Relaxed surfaces of GeFe6Co (R3m)

Miller indices refer to the conventional cell with roughly a = 4.1 Å, c = 20.0 Å. A slab's termination, or an adsorbate's site, needn't be the most stable one. Unless it was free, the lattice is the bulk crystal's, which may come from another functional.

A (0001) slab (2 Co, 12 Fe and 2 Ge atoms, net moment 34.9 μB), relaxed in r2SCAN with the first 6 atoms held:
16
Lattice="4.0383 0 0 -2.0191 3.4973 0 0 0 26.5213" pbc="T T F"
Fe 0 2.332 11.174
Fe 0 0 12.076
Fe 2.019 1.166 12.808
Ge 0 2.332 13.713
Co 0 0 14.576
Fe 2.019 1.166 15.328
Ge 0 0 7.165
Co 2.019 1.166 7.988
Fe 0 2.332 8.567
Fe 0 0 9.636
Fe 2.019 1.166 10.366
Fe 0 2.332 16.212
Fe 0 0 17.001
Fe 2.019 1.166 17.927
Fe 0 2.332 18.58
Fe 0 0 19.366

A (0001) slab (2 Co, 12 Fe and 2 Ge atoms, net moment 35 μB), relaxed in r2SCAN with the first 6 atoms held:
16
Lattice="4.0383 0 0 -2.0191 3.4973 0 0 0 26.5647" pbc="T T F"
Fe 0 2.332 11.214
Fe 0 0 11.946
Ge 2.019 1.166 12.851
Co 0 2.332 13.713
Fe 0 0 14.466
Fe 2.019 1.166 15.377
Co 0 0 7.248
Fe 2.019 1.166 7.903
Fe 0 2.332 8.654
Fe 0 0 9.522
Fe 2.019 1.166 10.323
Fe 0 2.332 16.174
Fe 0 0 16.933
Fe 2.019 1.166 17.931
Fe 0 2.332 18.669
Ge 0 0 19.415

A (01-18) slab (6 Co, 36 Fe and 6 Ge atoms, net moment 106.1 μB), relaxed in r2SCAN with the first 16 atoms held:
48
Lattice="4.0383 0 0 0 11.4504 0 0 0 24.3752" pbc="T T F"
Fe 0 1.494 11.128
Fe 2.019 0.12 11.209
Ge 2.019 2.969 11.189
Co 0 4.418 11.215
Fe 2.019 5.805 11.152
Fe 0 7.283 11.218
Fe 2.019 8.683 11.174
Fe 0 10.097 11.15
Ge 0 0.12 13.219
Co 2.019 1.57 13.244
Fe 0 2.956 13.181
Fe 2.019 4.434 13.247
Fe 0 5.835 13.203
Fe 2.019 7.249 13.179
Fe 0 8.722 13.238
Fe 2.019 10.096 13.157
Fe 0 4.373 7.044
Fe 0 7.243 7.014
Ge 2.019 8.697 7.01
Fe 2.019 2.941 7.146
Fe 2.019 0 7.156
Fe 0 1.533 7.153
Fe 2.019 5.855 7.232
Co 0 10.103 7.246
Fe 2.019 1.482 9.103
Fe 2.019 4.353 9.09
Fe 0 8.619 9.133
Fe 0 0.067 9.153
Fe 0 2.969 9.155
Ge 0 5.832 9.169
Co 2.019 7.28 9.176
Fe 2.019 10.102 9.19
Fe 2.019 0.111 15.235
Fe 2.019 3.004 15.239
Fe 0 4.426 15.224
Fe 2.019 5.87 15.234
Fe 0 7.239 15.202
Ge 2.019 8.726 15.228
Fe 0 1.591 15.284
Co 0 10.163 15.293
Fe 0 0.128 17.231
Fe 2.019 1.588 17.249
Fe 2.019 4.423 17.238
Co 2.019 7.293 17.184
Fe 0 8.66 17.188
Fe 0 3.053 17.263
Fe 2.019 10.207 17.344
Ge 0 5.915 17.395

A (01-15) slab (4 Co, 24 Fe and 4 Ge atoms, net moment 71.7 μB), relaxed in r2SCAN with the first 12 atoms held:
32
Lattice="4.0383 0 0 2.0191 8.838 0 0 0 24.2916" pbc="T T F"
Co 4.038 5.651 10.354
Ge 2.019 4.234 10.662
Fe 4.038 2.785 10.941
Fe 2.019 1.466 11.335
Fe 4.038 0.019 11.616
Fe 4.038 7.486 11.964
Fe 2.019 6.133 12.328
Fe 4.038 4.679 12.603
Co 2.019 3.345 12.983
Ge 4.038 1.928 13.291
Fe 2.019 0.478 13.57
Fe 2.019 7.997 13.963
Fe 4.038 1.922 7.235
Fe 2.019 0.305 7.441
Co 2.019 7.908 7.824
Ge 4.038 6.494 7.927
Fe 2.019 5.084 8.19
Fe 2.019 2.381 8.804
Fe 4.038 3.831 8.793
Fe 4.038 0.945 9.341
Fe 4.038 8.404 9.701
Fe 2.019 6.941 9.992
Fe 4.038 6.585 14.24
Fe 2.019 5.195 14.583
Fe 4.038 3.824 14.945
Fe 2.019 2.35 15.314
Co 4.038 1.006 15.554
Ge 4.038 8.547 16.007
Fe 2.019 7.07 16.214
Fe 4.038 5.71 16.522
Fe 2.019 4.355 16.857
Fe 4.038 2.858 17.051

A (11-20) slab (6 Co, 36 Fe and 6 Ge atoms, net moment 106.2 μB), relaxed in r2SCAN:
48
Lattice="6.9945 0 0 2.3315 6.6435 0 0 0 24.2357" pbc="T T F"
Ge 6.97 0.028 6.919
Fe 4.62 5.714 6.998
Fe 2.357 1.608 7.147
Fe 7.014 2.56 7.064
Fe 4.658 3.279 7.107
Fe 2.323 4.106 7.107
Fe 6.994 5.059 7.104
Co 4.673 0.879 7.171
Ge 3.486 0.004 9.105
Co 1.157 0.855 9.084
Fe 5.852 1.635 9.106
Fe 3.498 2.531 9.094
Fe 1.166 3.318 9.097
Fe 5.836 4.129 9.058
Fe 3.509 5.026 9.083
Fe 8.174 5.767 9.066
Ge 6.987 0.014 11.103
Co 4.66 0.874 11.112
Fe 2.33 1.628 11.11
Fe 7.001 2.542 11.121
Fe 4.67 3.317 11.106
Fe 2.332 4.118 11.112
Fe 6.992 5.018 11.105
Fe 4.657 5.747 11.114
Ge 3.489 0.014 13.133
Co 1.163 0.874 13.124
Fe 5.827 1.628 13.126
Fe 3.504 2.542 13.115
Fe 1.172 3.317 13.13
Fe 5.829 4.118 13.123
Fe 3.494 5.018 13.13
Fe 8.154 5.747 13.121
Ge 6.983 0.004 15.131
Fe 2.355 1.635 15.13
Fe 6.995 2.531 15.142
Fe 4.663 3.318 15.139
Co 4.654 0.855 15.152
Fe 2.338 4.129 15.177
Fe 7.006 5.026 15.153
Fe 4.677 5.767 15.17
Co 1.175 0.879 17.064
Fe 5.854 1.608 17.089
Fe 1.16 3.279 17.129
Fe 5.82 4.106 17.129
Fe 3.497 5.059 17.132
Fe 3.517 2.56 17.172
Fe 8.117 5.714 17.238
Ge 3.473 0.028 17.316
